Relaxed surfaces of Mn2GaNi3 (P63/mmc)

Miller indices refer to the conventional cell with roughly a = 4.8 Å, c = 7.7 Å. A slab's termination, or an adsorbate's site, needn't be the most stable one. Unless it was free, the lattice is the bulk crystal's, which may come from another functional.

A (0001) slab (4 Ga, 8 Mn and 12 Ni atoms, net moment 0.2 μB), relaxed in r2SCAN with the first 8 atoms held:
24
Lattice="4.8165 0 0 -2.4083 4.1713 0 0 0 27.8629" pbc="T T F"
Ga 0 0 11.389
Mn 0 2.781 11.903
Ni 1.246 0.719 13.255
Ni 3.57 0.719 13.255
Ni 2.408 2.732 13.255
Mn 0 2.781 14.608
Ga 0 0 15.122
Mn 2.408 1.39 15.637
Mn 0 2.781 7.382
Ga 0 0 7.484
Mn 2.408 1.39 8.274
Ni 0 1.421 9.502
Ni -1.178 3.461 9.502
Ni 1.178 3.461 9.502
Mn 2.408 1.39 10.905
Ni 0 1.446 16.985
Ni -1.156 3.448 16.985
Ni 1.156 3.448 16.985
Mn 2.408 1.39 18.363
Ga 0 0 18.82
Mn 0 2.781 19.511
Ni 1.226 0.708 20.643
Ni 3.59 0.708 20.643
Ni 2.408 2.755 20.643

A (0001) slab (8 Ga, 16 Mn and 24 Ni atoms), relaxed in r2SCAN:
48
Lattice="4.8165 0 0 0 8.3425 0 0 0 29.2151" pbc="T T F"
Ga 0 0.009 7.117
Mn 2.408 1.408 7.903
Mn 0 5.55 7.936
Ni 0 1.471 8.956
Ni 1.185 3.482 8.986
Ni 3.631 3.482 8.986
Ni 2.408 5.571 9.004
Ni 1.251 7.606 8.974
Ni 3.566 7.606 8.974
Mn 2.408 1.371 10.457
Mn 0 5.577 10.477
Ga 0 0.011 10.834
Ga 2.408 4.159 10.869
Mn 0 2.791 11.37
Mn 2.408 6.942 11.378
Ni 1.243 0.715 12.728
Ni 3.574 0.715 12.728
Ni 2.408 2.731 12.743
Ni 1.165 4.889 12.743
Ni 3.651 4.889 12.743
Ni 0 6.911 12.731
Mn 0 2.78 14.094
Mn 2.408 6.952 14.093
Ga 0 0.005 14.603
Ga 2.408 4.166 14.612
Mn 2.408 1.391 15.121
Mn 0 5.561 15.122
Ni 0 1.44 16.473
Ni 1.165 3.456 16.488
Ni 3.651 3.456 16.488
Ni 2.408 5.602 16.485
Ni 1.243 7.624 16.473
Ni 3.573 7.624 16.473
Mn 2.408 1.38 17.845
Mn 0 5.572 17.837
Ga 0 0.012 18.346
Ga 2.408 4.16 18.381
Mn 2.408 6.937 18.739
Mn 0 2.799 18.759
Ni 1.223 0.69 20.23
Ni 3.594 0.69 20.23
Ni 1.157 4.908 20.241
Ni 3.659 4.908 20.241
Ni 0 6.943 20.212
Ni 2.408 2.7 20.26
Mn 0 2.764 21.313
Mn 2.408 6.964 21.279
Ga 2.408 4.163 22.099

A (10-12) slab (8 Ga, 16 Mn and 24 Ni atoms), relaxed in r2SCAN:
48
Lattice="4.8165 0 0 0 11.1965 0 0 0 25.2479" pbc="T T F"
Mn 0 2.483 7.461
Ni 1.201 0.157 7.715
Ni 3.616 0.157 7.715
Ni 0 5.218 8.132
Mn 2.408 8.981 8.094
Ga 0 7.48 8.25
Ga 2.408 2.023 8.316
Ni 0 9.746 8.84
Mn 2.408 6.012 9.023
Ni 1.155 3.668 9.395
Ni 3.662 3.668 9.395
Mn 0 1.137 9.832
Mn 2.408 10.731 9.989
Ni 1.242 8.138 10.263
Ni 3.574 8.138 10.263
Mn 0 5.78 10.679
Ni 2.408 2.052 10.784
Ga 0 9.905 11.221
Ga 2.408 4.363 11.267
Ni 2.408 6.691 11.671
Mn 0 2.998 11.788
Ni 1.243 0.53 12.127
Ni 3.574 0.53 12.127
Mn 2.408 9.27 12.532
Mn 0 7.544 12.716
Ni 1.166 5.089 13.122
Ni 3.651 5.089 13.122
Mn 2.408 2.621 13.461
Ni 0 10.124 13.578
Ga 0 1.255 13.982
Ga 2.408 6.91 14.027
Ni 0 3.566 14.465
Mn 2.408 11.035 14.569
Ni 1.166 8.677 14.986
Ni 3.65 8.677 14.986
Mn 0 6.083 15.26
Mn 2.408 4.481 15.417
Ni 1.253 1.95 15.853
Ni 3.563 1.95 15.853
Mn 0 10.803 16.226
Ni 2.408 7.069 16.408
Ga 0 3.595 16.933
Ga 2.408 9.335 16.999
Ni 2.408 0.4 17.117
Mn 0 7.834 17.154
Ni 1.208 5.462 17.534
Ni 3.609 5.462 17.534
Mn 2.408 3.135 17.788

A (10-11) slab (12 Ga, 24 Mn and 36 Ni atoms), relaxed in r2SCAN:
72
Lattice="4.8165 0 0 0 17.1071 0 0 0 25.2049" pbc="T T F"
Ga 0 3.292 7.209
Ni 0 1.05 7.565
Mn 0 15.043 7.787
Mn 2.408 6.742 7.861
Ni 2.408 10.57 7.922
Mn 2.408 2.085 8.182
Mn 0 10.659 8.318
Ni 1.234 12.848 8.638
Ni 3.583 12.848 8.638
Ni 1.225 4.607 8.706
Ni 3.592 4.607 8.706
Ga 2.408 14.919 8.788
Ga 0 6.616 8.862
Ni 1.267 8.628 9.186
Ni 3.549 8.628 9.186
Ni 1.162 16.939 9.165
Ni 3.655 16.939 9.165
Mn 0 2.31 9.84
Mn 2.408 10.866 10.152
Ni 2.408 3.535 10.409
Mn 0 14.756 10.424
Mn 2.408 6.289 10.523
Ni 0 12.076 10.458
Ga 2.408 1.166 10.744
Ga 0 9.737 10.899
Ni 2.408 15.925 11.007
Mn 0 4.727 11.124
Ni 0 7.435 11.098
Mn 2.408 13.263 11.132
Mn 0 0.069 11.657
Mn 2.408 8.642 11.808
Ni 1.163 2.478 12.299
Ni 3.653 2.478 12.299
Ni 1.237 11.058 12.415
Ni 3.58 11.058 12.415
Ga 2.408 4.484 12.603
Ga 0 13.038 12.603
Ni 1.237 15.018 12.791
Ni 3.58 15.018 12.791
Ni 1.163 6.49 12.907
Ni 3.653 6.49 12.907
Mn 2.408 0.326 13.398
Mn 0 8.9 13.55
Ni 0 1.534 14.108
Mn 0 4.241 14.082
Mn 2.408 12.813 14.074
Ni 2.408 10.151 14.2
Ga 0 16.338 14.307
Ga 2.408 7.803 14.462
Mn 2.408 2.679 14.683
Ni 0 13.999 14.748
Ni 2.408 5.433 14.797
Mn 0 11.319 14.783
Mn 2.408 15.209 15.054
Mn 0 6.659 15.366
Ni 1.267 0.341 16.02
Ni 3.549 0.341 16.02
Ni 1.162 9.137 16.042
Ni 3.655 9.137 16.042
Ga 0 2.353 16.344
Ga 2.408 11.157 16.418
Ni 1.225 4.361 16.501
Ni 3.592 4.361 16.501
Ni 1.234 13.227 16.569
Ni 3.583 13.227 16.569
Mn 0 15.417 16.888
Mn 2.408 6.883 17.024
Mn 2.408 2.226 17.345
Ni 2.408 15.505 17.284
Mn 0 11.033 17.419
Ni 0 7.918 17.642
Ga 0 5.677 17.997

A (11-22) slab (12 Ga, 24 Mn and 36 Ni atoms, net moment 0.4 μB), relaxed in r2SCAN with the first 24 atoms held:
72
Lattice="8.3425 0 0 0 8.8861 0 0 0 25.69" pbc="T T F"
Mn 2.781 0.094 11.188
Mn 1.39 4.537 11.188
Ni 7.623 2.771 11.431
Ni 4.891 7.214 11.431
Ga 0 0.527 11.467
Ni 3.452 2.726 11.502
Ga 4.171 4.97 11.467
Ni 0.719 7.169 11.502
Mn 5.562 0.96 11.746
Mn 6.952 5.403 11.746
Ni 1.439 2.096 12.479
Ni 2.732 6.539 12.479
Mn 5.562 3.232 13.211
Mn 6.952 7.675 13.211
Ni 7.623 1.42 13.526
Ni 3.452 1.466 13.455
Ga 0 3.665 13.49
Ni 0.719 5.909 13.455
Ni 4.891 5.863 13.526
Ga 4.171 8.108 13.49
Mn 2.781 4.097 13.769
Mn 1.39 8.54 13.769
Ni 5.61 0.79 14.502
Ni 6.904 5.234 14.502
Mn 2.711 2.658 7.324
Ga 8.219 3.123 7.263
Mn 1.46 7.101 7.324
Ga 4.295 7.566 7.263
Ni 0.593 0.945 7.521
Ni 5.116 0.986 7.477
Ni 3.578 5.388 7.521
Ni 7.398 5.429 7.477
Mn 5.522 3.572 7.861
Mn 6.991 8.015 7.861
Ni 2.765 0.256 8.308
Ni 1.406 4.699 8.308
Mn 6.974 1.416 9.235
Mn 5.54 5.859 9.235
Ni 7.626 3.993 9.436
Ni 3.403 4.051 9.394
Ni 4.888 8.436 9.436
Ni 0.768 8.494 9.394
Ga 4.167 1.793 9.471
Ga 0.004 6.236 9.471
Mn 1.358 2.245 9.735
Mn 2.813 6.688 9.735
Ni 5.605 3.398 10.468
Ni 6.909 7.841 10.468
Mn 1.362 1.936 15.219
Mn 2.809 6.379 15.219
Ga 4.168 2.409 15.447
Ga 0.003 6.852 15.447
Ni 7.653 0.221 15.532
Ni 4.861 4.664 15.532
Ni 3.453 0.139 15.566
Ni 0.718 4.582 15.566
Mn 6.963 2.788 15.768
Mn 5.551 7.231 15.768
Ni 2.719 3.938 16.576
Ni 1.452 8.381 16.576
Mn 5.6 0.65 17.205
Mn 6.914 5.093 17.205
Ni 0.643 3.248 17.454
Ni 4.912 3.195 17.498
Ni 7.602 7.638 17.498
Ni 3.528 7.691 17.454
Mn 2.784 1.55 17.618
Mn 1.387 5.993 17.618
Ga 0.082 0.973 17.775
Ga 4.089 5.416 17.775
Ni 6.927 2.65 18.319
Ni 5.587 7.093 18.319

A (11-20) slab (10 Ga, 20 Mn and 30 Ni atoms), relaxed in r2SCAN:
60
Lattice="7.4675 0 0 0 8.3425 0 0 0 26.2373" pbc="T T F"
Ni 5.601 0.504 7.298
Ni 1.867 7.839 7.298
Ga 0 4.171 8.225
Ga 3.734 4.171 8.225
Mn 0.455 1.355 8.425
Mn 3.278 1.355 8.425
Ni 5.601 2.704 8.372
Ni 1.867 5.638 8.372
Mn 4.189 6.987 8.425
Mn 7.012 6.987 8.425
Ni 1.867 3.422 9.428
Ni 5.601 4.92 9.428
Ni 5.601 0.707 9.516
Ni 1.867 7.636 9.516
Ni 1.867 1.451 10.723
Mn 4.243 2.791 10.737
Mn 6.958 2.791 10.737
Mn 0.509 5.552 10.737
Mn 3.225 5.552 10.737
Ni 5.601 6.891 10.723
Ga 0 0 10.807
Ga 3.734 0 10.807
Ni 1.867 3.48 11.828
Ni 5.601 4.862 11.828
Ni 5.601 0.735 11.971
Ni 1.867 7.608 11.971
Mn 0.523 1.418 13.119
Mn 3.211 1.418 13.119
Ni 5.601 2.742 13.119
Ga 0 4.171 13.119
Ga 3.734 4.171 13.119
Ni 1.867 5.601 13.119
Mn 4.257 6.924 13.119
Mn 6.945 6.924 13.119
Ni 5.601 0.735 14.266
Ni 1.867 7.608 14.266
Ni 1.867 3.48 14.409
Ni 5.601 4.862 14.409
Ga 0 0 15.43
Ga 3.734 0 15.43
Ni 1.867 1.451 15.514
Mn 4.243 2.791 15.5
Mn 6.958 2.791 15.5
Mn 0.509 5.552 15.5
Mn 3.225 5.552 15.5
Ni 5.601 6.891 15.514
Ni 5.601 0.707 16.721
Ni 1.867 7.636 16.721
Ni 1.867 3.422 16.809
Ni 5.601 4.92 16.809
Mn 0.455 1.355 17.812
Mn 3.278 1.355 17.812
Mn 4.189 6.987 17.812
Mn 7.012 6.987 17.812
Ni 5.601 2.704 17.865
Ni 1.867 5.638 17.865
Ga 0 4.171 18.012
Ga 3.734 4.171 18.012
Ni 5.601 0.504 18.939
Ni 1.867 7.839 18.939

A (10-13) slab (10 Ga, 20 Mn and 30 Ni atoms, net moment 0.1 μB), relaxed in r2SCAN with the first 20 atoms held:
60
Lattice="4.8165 0 0 2.4083 14.5725 0 0 0 24.7646" pbc="T T F"
Mn 2.408 10.06 10.432
Ni 3.57 12.565 10.512
Ni 6.063 12.565 10.512
Mn 2.408 0.456 10.617
Ni 4.817 4.106 11.212
Ga 2.408 7.409 11.415
Ni 4.817 10.712 11.618
Mn 2.408 14.362 12.213
Ni 1.246 2.252 12.318
Ni 3.57 2.252 12.318
Mn 2.408 4.757 12.398
Ga 4.817 12.904 12.484
Mn 4.817 6.478 12.57
Ni 3.654 8.983 12.649
Ni 5.979 8.983 12.649
Mn 2.408 11.446 12.754
Ni 2.408 0.524 13.35
Ga 4.817 3.827 13.553
Ni 2.408 7.13 13.756
Mn 4.817 10.78 14.351
Ga 2.408 14.457 7.127
Ni 2.408 3.362 7.586
Ga 2.408 5.573 8.041
Mn 4.817 7.025 8.156
Ni 3.608 9.417 8.154
Ni 6.025 9.417 8.154
Mn 2.408 11.828 8.262
Ni 1.247 1.513 8.362
Ni 3.569 1.513 8.362
Mn 4.817 13.704 8.41
Mn 4.817 3.955 8.521
Ni 2.408 7.678 9.045
Ga 4.817 11.071 9.179
Ni 2.408 14.266 9.451
Mn 2.408 3.395 10.075
Ni 1.169 5.828 10.148
Ni 3.647 5.828 10.148
Ga 4.817 1.888 10.344
Mn 4.817 8.405 10.345
Mn 4.817 1.193 14.505
Ni 3.572 13.216 14.463
Ni 6.061 13.216 14.463
Mn 2.408 2.841 14.62
Ga 2.408 9.387 14.592
Ni 1.238 5.419 14.821
Ni 3.578 5.419 14.821
Mn 4.817 7.866 14.892
Ni 2.408 11.562 15.692
Ga 2.408 0.163 15.77
Ni 4.817 3.578 15.926
Mn 2.408 7.293 16.436
Ni 3.645 9.715 16.532
Ni 5.989 9.715 16.532
Mn 4.817 12.078 16.539
Mn 2.408 14.004 16.635
Ni 1.198 1.821 16.787
Ni 3.619 1.821 16.787
Mn 2.408 4.216 16.81
Ga 4.817 5.693 16.92
Ni 4.817 7.901 17.393

A (10-10) slab (6 Ga, 12 Mn and 18 Ni atoms), relaxed in r2SCAN:
36
Lattice="4.8165 0 0 0 7.4675 0 0 0 25.5005" pbc="T T F"
Ni 2.408 5.601 7.131
Mn 0 4.224 7.39
Mn 0 6.978 7.39
Ni 1.116 1.867 7.948
Ni 3.701 1.867 7.948
Ga 2.408 0.009 8.509
Ga 2.408 3.725 8.509
Ni 1.175 5.601 9.296
Ni 3.642 5.601 9.296
Mn 0 0.517 10.025
Ni 2.408 1.867 10.015
Mn 0 3.217 10.025
Mn 2.408 4.244 11.35
Ni 0 5.6 11.306
Mn 2.408 6.958 11.35
Ni 1.253 1.867 12.043
Ni 3.563 1.867 12.043
Ga 0 0 12.75
Ga 0 3.734 12.75
Ni 1.253 5.601 13.457
Ni 3.563 5.601 13.457
Mn 2.408 0.51 14.151
Ni 0 1.867 14.195
Mn 2.408 3.224 14.151
Mn 0 4.251 15.475
Ni 2.408 5.601 15.486
Mn 0 6.95 15.475
Ni 1.175 1.867 16.204
Ni 3.642 1.867 16.204
Ga 2.408 3.743 16.992
Ga 2.408 7.459 16.992
Ni 1.116 5.601 17.553
Ni 3.701 5.601 17.553
Mn 0 0.49 18.111
Mn 0 3.244 18.111
Ni 2.408 1.867 18.37

A (11-23) slab (12 Ga, 24 Mn and 36 Ni atoms, net moment 0.2 μB), relaxed in r2SCAN with the first 29 atoms held:
72
Lattice="8.3425 0 0 4.1713 10.3905 0 0 0 24.6346" pbc="T T F"
Mn 2.781 5.737 10.497
Ni 9.062 7.575 10.541
Ni 5.61 2.351 10.571
Ni 4.891 7.517 10.602
Mn 6.952 9.355 10.646
Ga 4.171 9.725 11.004
Ni 7.623 1.543 11.407
Ni 6.904 6.709 11.437
Mn 9.733 10.095 11.362
Ni 3.452 1.484 11.467
Mn 1.39 3.322 11.512
Ga 4.171 3.692 11.869
Mn 6.952 4.062 12.227
Ni 1.439 0.676 12.302
Ni 9.062 5.842 12.332
Ni 4.891 5.901 12.272
Mn 11.123 7.68 12.377
Ga 8.343 8.05 12.735
Mn 5.562 8.42 13.093
Ni 7.623 10.258 13.137
Mn 5.562 1.648 13.242
Ni 2.732 5.034 13.168
Ni 11.794 10.2 13.198
Ga 8.343 2.018 13.6
Mn 2.781 2.388 13.958
Ni 9.062 4.226 14.003
Ni 9.781 9.392 14.033
Ni 4.891 4.167 14.063
Mn 6.952 6.006 14.108
Ni 0.71 0.658 7.358
Mn 2.623 2.297 7.45
Ga 8.21 2.785 7.396
Mn 5.531 3.145 8.1
Ni 3.563 4.859 8.083
Ni 7.385 4.965 8.056
Ni 6.913 10.08 8.101
Mn 9.77 6.61 8.222
Ga 4.25 7.032 8.282
Ni 9.746 4.081 8.755
Ni 4.927 9.225 8.823
Mn 6.968 7.44 8.857
Ni 8.976 9.14 8.855
Mn 7.006 0.554 8.955
Ga 4.283 0.99 9.192
Ni 11.088 8.365 9.643
Mn 1.376 1.364 9.691
Ni 7.622 3.139 9.698
Ni 3.412 3.185 9.663
Mn 5.529 5.042 9.876
Ga 8.325 5.339 10.164
Ga 4.166 6.42 14.409
Mn 9.71 6.674 14.756
Ni 6.893 3.349 14.935
Ni 7.617 8.547 14.944
Ni 3.464 8.619 14.901
Mn 5.563 10.376 14.916
Ga 4.302 0.356 15.423
Mn 7.015 0.786 15.658
Ni 4.789 2.608 15.746
Ni 9.102 2.487 15.767
Mn 2.751 4.334 15.82
Ni 5.593 7.7 15.807
Ga 8.249 4.578 16.38
Mn 5.54 5.168 16.38
Ni 2.75 1.656 16.503
Ni 7.678 6.864 16.536
Mn 9.742 8.572 16.526
Ni 3.407 6.798 16.568
Ga 4.073 8.982 17.21
Mn 6.813 9.431 17.151
Ni 0.733 0.703 17.263
Ni 9.742 6.09 17.28

A (20-23) slab (14 Ga, 28 Mn and 42 Ni atoms, net moment 0.3 μB), relaxed in r2SCAN with the first 29 atoms held:
84
Lattice="4.8165 0 0 2.4083 19.4846 0 0 0 25.6625" pbc="T T F"
Mn 2.408 5.225 11.03
Ga 2.408 14.127 11.233
Mn 2.408 18.38 11.168
Mn 2.408 9.873 11.297
Mn 4.817 3.543 11.435
Ni 4.817 6.231 11.936
Ni 3.654 16.02 11.88
Ni 5.979 16.02 11.88
Ga 4.817 8.586 12.032
Ni 4.817 10.941 12.128
Ni 1.162 1.152 12.184
Ni 3.654 1.152 12.184
Mn 4.817 13.628 12.629
Ga 2.408 3.045 12.831
Mn 2.408 7.298 12.767
Mn 4.817 18.276 12.895
Mn 2.408 11.946 13.034
Ni 1.162 4.938 13.479
Ni 3.654 4.938 13.479
Ni 2.408 14.634 13.535
Ga 2.408 16.989 13.631
Ni 2.408 19.344 13.727
Ni 1.246 9.555 13.782
Ni 3.57 9.555 13.782
Mn 4.817 2.547 14.228
Ga 4.817 11.448 14.43
Mn 4.817 15.701 14.366
Mn 4.817 7.194 14.494
Mn 2.408 0.864 14.632
Ga 4.817 2.929 7.225
Ni 4.817 0.677 7.319
Ni 3.625 14.922 7.578
Ni 6.008 14.922 7.578
Ga 4.817 16.904 7.871
Mn 2.408 1.539 8.06
Mn 4.817 7.983 8.075
Mn 4.817 12.675 8.306
Mn 2.408 6.191 8.459
Ni 2.408 8.893 8.699
Ga 2.408 11.178 8.692
Ni 3.564 18.716 8.72
Ni 6.069 18.716 8.72
Ni 2.408 13.531 8.918
Ni 1.241 3.843 8.971
Ni 3.575 3.843 8.971
Mn 2.408 16.3 9.385
Ga 4.817 5.686 9.589
Mn 4.817 1.465 9.722
Mn 4.817 10.012 9.67
Mn 4.817 14.694 9.916
Ni 1.241 7.605 10.274
Ni 3.576 7.605 10.274
Ni 4.817 17.299 10.292
Ga 2.408 0.163 10.476
Ni 2.408 2.542 10.501
Ni 3.638 12.196 10.568
Ni 5.995 12.196 10.568
Ni 2.408 3.533 15.134
Ni 3.585 13.375 15.102
Ni 6.048 13.375 15.102
Ga 2.408 5.932 15.18
Ni 2.408 8.24 15.407
Ni 3.647 18.019 15.399
Ni 5.986 18.019 15.399
Mn 4.817 4.654 15.713
Mn 2.408 10.856 15.74
Mn 2.408 15.586 16.002
Ga 4.817 0.499 16.109
Mn 4.817 9.229 16.278
Ni 1.183 2.427 16.773
Ni 3.633 2.427 16.773
Ni 4.817 12.031 16.759
Ni 1.142 6.665 17.025
Ni 3.675 6.665 17.025
Ga 4.817 14.411 16.958
Ni 4.817 16.71 16.953
Mn 2.408 0.026 17.203
Mn 2.408 12.877 17.356
Mn 2.408 4.52 17.512
Mn 2.408 17.66 17.575
Ga 2.408 8.55 17.793
Ni 4.817 4.506 17.938
Ni 3.594 10.571 18.042
Ni 6.039 10.571 18.042

A (11-21) slab (10 Ga, 20 Mn and 30 Ni atoms, net moment 0.4 μB), relaxed in r2SCAN with the first 21 atoms held:
60
Lattice="8.3425 0 0 4.1713 7.8463 0 0 0 25.7001" pbc="T T F"
Mn 2.781 1.585 10.993
Ga 8.343 2.075 11.151
Mn 5.562 2.565 11.309
Ni 9.781 3.852 11.724
Ni 9.062 7.788 11.684
Ni 4.891 7.762 11.764
Mn 5.562 5.139 12.139
Ga 8.343 5.629 12.297
Mn 11.123 6.119 12.455
Ni 3.452 3.495 12.83
Ni 7.623 3.469 12.91
Ni 6.904 7.405 12.87
Mn 6.952 0.846 13.285
Ga 4.171 1.336 13.443
Mn 1.39 1.826 13.601
Ni 5.61 3.113 14.016
Ni 4.891 7.049 13.976
Ni 9.062 7.023 14.056
Mn 9.733 4.4 14.431
Ga 4.171 4.89 14.589
Mn 6.952 5.379 14.747
Ni 8.86 1.44 7.332
Ni 9.753 5.403 7.368
Ga 8.279 7.162 7.618
Mn 5.56 6.572 7.779
Mn 11.139 7.546 8.045
Ni 2.674 1.008 8.345
Ni 3.422 5.033 8.306
Ni 7.69 4.973 8.333
Ga 4.193 2.791 8.645
Mn 6.984 2.373 8.818
Mn 9.745 3.263 9.001
Ni 0.687 0.639 9.415
Ni 4.887 0.687 9.387
Ni 5.607 4.538 9.375
Mn 9.717 5.863 9.877
Ga 4.175 6.309 10.111
Mn 6.969 6.846 10.199
Ni 7.621 4.234 10.525
Ni 6.885 0.291 10.594
Ni 3.463 4.114 10.574
Ni 11.067 6.671 15.129
Ni 3.426 2.736 15.216
Ni 7.635 2.845 15.176
Mn 2.806 0.13 15.532
Ga 8.34 0.657 15.654
Mn 5.549 1.103 15.83
Ni 4.892 6.324 16.309
Ni 1.431 2.403 16.424
Ni 9.089 6.25 16.355
Mn 5.571 3.718 16.698
Mn 2.82 4.583 16.93
Ga 8.34 4.15 17.114
Ni 7.432 1.899 17.424
Ni 3.596 2.012 17.397
Ni 6.883 5.994 17.404
Mn 11.176 7.207 17.642
Mn 1.442 0.361 17.973
Ga 8.417 7.748 18.02
Ni 4.694 5.579 18.402

A (20-21) slab (12 Ga, 24 Mn and 36 Ni atoms, net moment 0.3 μB), relaxed in r2SCAN with the first 26 atoms held:
72
Lattice="4.8165 0 0 2.4083 15.5066 0 0 0 25.8592" pbc="T T F"
Mn 4.817 5.948 10.684
Ga 2.408 2.474 11.158
Mn 2.408 14.506 11.631
Ni 2.408 0.289 12.041
Ni 3.654 8.062 11.971
Ni 5.979 8.062 11.971
Mn 4.817 10.536 11.966
Ga 2.408 6.07 12.162
Ni 2.408 11.852 12.282
Mn 4.817 1.604 12.358
Ni 1.162 4.079 12.353
Ni 3.654 4.079 12.353
Mn 4.817 13.141 12.693
Ga 2.408 9.666 13.166
Mn 4.817 6.192 13.64
Mn 2.408 2.222 13.974
Ni 3.654 15.254 13.98
Ni 5.979 15.254 13.98
Ni 2.408 7.481 14.05
Ga 2.408 13.263 14.171
Ni 4.817 3.537 14.291
Mn 4.817 8.797 14.367
Ni 3.654 11.271 14.361
Ni 5.979 11.271 14.361
Mn 2.408 4.826 14.702
Ga 4.817 1.352 15.175
Ga 4.817 3.509 7.176
Mn 2.408 0.117 7.819
Ni 4.817 1.383 7.992
Ga 4.817 7.117 7.995
Ni 3.537 9.123 8.08
Ni 6.096 9.123 8.08
Mn 2.408 11.615 8.134
Ni 4.817 13.076 8.257
Mn 2.408 2.752 8.413
Ni 1.214 5.142 8.36
Ni 3.602 5.142 8.36
Mn 2.408 14.293 8.738
Ga 4.817 10.809 9.03
Mn 2.408 7.269 9.59
Ni 1.161 0.863 9.954
Ni 3.656 0.863 9.954
Mn 4.817 3.315 9.996
Ni 4.817 8.557 10.007
Ga 4.817 14.363 10.206
Ni 2.408 4.665 10.264
Ni 3.577 12.361 10.328
Ni 6.056 12.361 10.328
Mn 2.408 9.886 10.399
Mn 4.817 13.407 15.639
Mn 2.408 9.464 15.944
Ni 1.24 6.969 16.007
Ni 3.577 6.969 16.007
Ga 4.817 4.962 16.128
Ni 2.408 14.686 16.054
Ni 4.817 10.786 16.332
Mn 2.408 0.508 16.407
Ni 1.249 2.944 16.385
Ni 3.567 2.944 16.385
Mn 2.408 12.101 16.776
Ga 4.817 8.519 17.309
Mn 2.408 5.007 17.607
Mn 4.817 1.052 17.88
Ni 3.629 14.227 17.931
Ni 6.004 14.227 17.931
Ni 4.817 6.235 18.078
Mn 2.408 7.707 18.196
Ni 2.408 2.325 18.312
Ni 3.54 10.215 18.257
Ni 6.093 10.215 18.257
Ga 4.817 12.236 18.354
Mn 4.817 3.676 18.503

A (21-30) slab (14 Ga, 28 Mn and 42 Ni atoms), relaxed in r2SCAN:
84
Lattice="7.4675 0 0 0 12.7434 0 0 0 24.7906" pbc="T T F"
Ni 5.601 5.285 7.368
Mn 4.173 11.754 7.389
Mn 7.029 11.753 7.389
Ni 1.867 10.459 7.536
Ni 1.867 4.351 7.557
Ga 3.738 9.015 7.597
Ga 7.462 9.014 7.597
Ni 5.6 1.337 7.805
Ni 5.6 7.632 8.014
Ni 1.867 12.617 8.2
Mn 0.458 6.339 8.342
Mn 3.276 6.339 8.342
Ni 5.6 9.989 8.677
Mn 4.22 3.68 8.778
Mn 6.981 3.681 8.778
Ni 1.867 8.526 8.945
Ni 1.867 2.41 8.98
Ga 0.015 0.995 9.137
Ga 3.718 0.995 9.137
Ni 5.601 5.918 9.525
Ni 5.601 12.25 9.483
Ni 1.866 4.552 9.796
Mn 0.51 10.903 9.825
Mn 3.223 10.903 9.825
Ni 5.601 1.881 10.25
Mn 4.245 8.189 10.343
Mn 6.956 8.189 10.343
Ni 1.867 0.463 10.55
Ni 1.867 6.883 10.609
Ga 0.002 5.471 10.923
Ga 3.732 5.471 10.923
Ni 5.6 10.473 11.01
Ni 5.601 4.052 11.11
Mn 0.516 2.734 11.331
Mn 3.217 2.734 11.331
Ni 1.867 9.08 11.275
Mn 4.246 0.001 11.804
Mn 6.955 0.001 11.804
Ni 5.6 6.408 11.951
Ni 1.867 11.432 12.098
Ni 1.867 5.018 12.244
Ga 0 10.013 12.395
Ga 3.734 10.013 12.395
Ni 5.601 2.264 12.546
Ni 5.6 8.593 12.693
Ni 1.867 0.874 12.839
Mn 0.512 7.281 12.987
Mn 3.222 7.281 12.987
Mn 4.25 4.548 13.459
Mn 6.951 4.548 13.459
Ni 5.601 10.946 13.516
Ni 1.867 3.23 13.68
Ni 1.867 9.553 13.78
Ga 3.736 1.811 13.867
Ga 7.465 1.811 13.868
Ni 5.601 0.399 14.182
Ni 5.6 6.819 14.241
Mn 0.511 11.836 14.447
Mn 3.223 11.836 14.447
Ni 1.867 5.401 14.541
Ni 5.6 2.73 14.995
Mn 4.244 9.123 14.965
Mn 6.957 9.122 14.965
Ni 1.867 1.364 15.265
Ni 1.867 7.776 15.308
Ga 3.749 6.287 15.654
Ga 7.452 6.287 15.654
Ni 5.6 4.872 15.81
Ni 5.601 11.499 15.846
Mn 0.486 3.602 16.012
Mn 3.247 3.601 16.013
Ni 1.866 10.036 16.114
Mn 4.192 0.943 16.449
Mn 7.009 0.943 16.448
Ni 5.601 7.408 16.59
Ni 1.866 12.394 16.777
Ni 1.867 5.945 16.986
Ni 5.601 2.931 17.234
Ga 0.005 11.011 17.194
Ga 3.729 11.011 17.193
Ni 5.6 9.566 17.254
Ni 1.867 1.997 17.422
Mn 0.439 8.271 17.401
Mn 3.295 8.272 17.401
